Relaxed structures from a DFT study of one Sc atom on free-standing graphene with a six-atom hole (one ring) whose 6 rim atoms are replaced by O

They can include metastable forms and reference structures, such as a clean host or a free molecule. Learned potentials proposed many of the starting structures, and made any amorphous part.

A slab (C60O6Sc), relaxed in r2SCAN+rVV10:
67
Lattice="14.7285 0 0 -7.3642 12.7552 0 0 0 14" pbc="T T F"
C 3.657 0.702 0.02
C 6.132 0.708 0.02
C 8.608 0.708 0.019
C 11.073 0.696 0.019
O 2.442 1.404 0.02
C 4.894 1.405 0.02
C 7.371 1.419 0.019
C 9.846 1.41 0.019
O 12.314 1.396 0.019
O -0.002 2.785 0.019
C 2.439 2.802 0.019
C 4.905 2.829 0.019
C 7.371 2.833 0.019
C 9.836 2.832 0.019
C 12.306 2.821 0.019
C -1.214 3.508 0.019
C 1.229 3.498 0.019
C 3.67 3.528 0.019
C 6.135 3.539 0.019
C 8.605 3.541 0.019
C 11.07 3.529 0.019
C -1.218 4.934 0.019
C 1.231 4.927 0.019
C 3.681 4.949 0.019
C 6.14 4.966 0.019
C 8.601 4.967 0.019
C 11.059 4.954 0.019
C -2.443 5.656 0.019
C 0.007 5.651 0.019
C 2.453 5.652 0.019
C 4.915 5.67 0.019
C 7.371 5.684 0.019
C 9.824 5.673 0.019
C -2.449 7.087 0.019
C 0.006 7.073 0.019
C 2.458 7.083 0.019
C 4.921 7.1 0.019
C 7.372 7.106 0.019
C 9.818 7.105 0.019
C -3.684 7.807 0.019
C -1.225 7.791 0.019
C 1.236 7.789 0.019
C 3.693 7.803 0.019
C 6.145 7.821 0.019
C 8.594 7.831 0.019
C -3.695 9.23 0.019
C -1.23 9.218 0.019
C 1.24 9.216 0.019
C 3.703 9.226 0.019
C 6.148 9.248 0.019
C 8.594 9.26 0.019
C -2.461 9.928 0.02
C 0.005 9.923 0.019
C 2.47 9.924 0.019
C 4.94 9.934 0.019
C -4.926 9.955 0.02
O 7.36 9.976 0.019
C 0.005 11.339 0.019
C 2.481 11.347 0.019
O -4.924 11.355 0.02
C -2.472 11.353 0.02
O 4.947 11.358 0.019
C -1.232 12.05 0.02
C 1.244 12.048 0.019
C -3.707 12.057 0.02
C 3.707 12.06 0.019
Sc 6.903 12.721 0.019

A slab (C60O6Sc), relaxed in r2SCAN+rVV10:
67
Lattice="14.7285 0 0 -7.3642 12.7552 0 0 0 14" pbc="T T F"
C 3.642 0.705 7
C 6.121 0.706 7
C 8.602 0.705 7
C 11.076 0.696 7
O 2.432 1.405 7
C 4.884 1.407 7
C 7.362 1.416 7
C 9.841 1.406 7
O 12.312 1.383 6.999
O 0 2.808 7.001
C 2.428 2.808 7
C 4.896 2.827 7
C 7.364 2.828 7
C 9.833 2.825 6.999
C 12.308 2.807 7
C -1.212 3.506 7
C 1.216 3.507 7.001
C 3.658 3.529 7
C 6.126 3.536 7
C 8.6 3.535 6.999
C 11.073 3.521 6.999
C -1.225 4.933 7.001
C 1.226 4.932 7.001
C 3.673 4.949 7
C 11.056 4.945 6.999
C 6.132 4.961 6.999
C 8.595 4.958 6.999
C -2.45 5.654 7
C -0.001 5.653 7.001
C 2.448 5.656 7
C 4.907 5.667 6.999
C 7.363 5.676 6.999
C 9.819 5.664 6.999
C -2.457 7.084 7
C -0.002 7.074 7.001
C 2.452 7.084 7
C 4.912 7.096 6.999
C 7.363 7.096 6.999
C 9.813 7.094 6.999
C -3.693 7.803 6.999
C -1.234 7.792 7.001
C 1.228 7.791 7.001
C 3.687 7.802 7
C 6.138 7.814 6.999
C 8.587 7.815 6.999
C -3.704 9.227 7
C -1.24 9.217 7.001
C 1.232 9.215 7.001
C 3.696 9.224 7
C 6.133 9.238 6.999
C 8.592 9.239 6.999
C -4.937 9.942 7
C -2.472 9.928 7.001
C -0.005 9.923 7.001
C 2.461 9.925 7.001
C 4.931 9.932 7
O 7.362 9.96 6.999
C -0.007 11.337 7.001
C 2.472 11.345 7.001
O -4.96 11.355 7
C -2.489 11.351 7.001
O 4.941 11.356 7.001
C -1.247 12.048 7.001
C 1.235 12.046 7
C -3.724 12.063 7.001
C 3.702 12.06 7
Sc 7.125 12.342 7.001
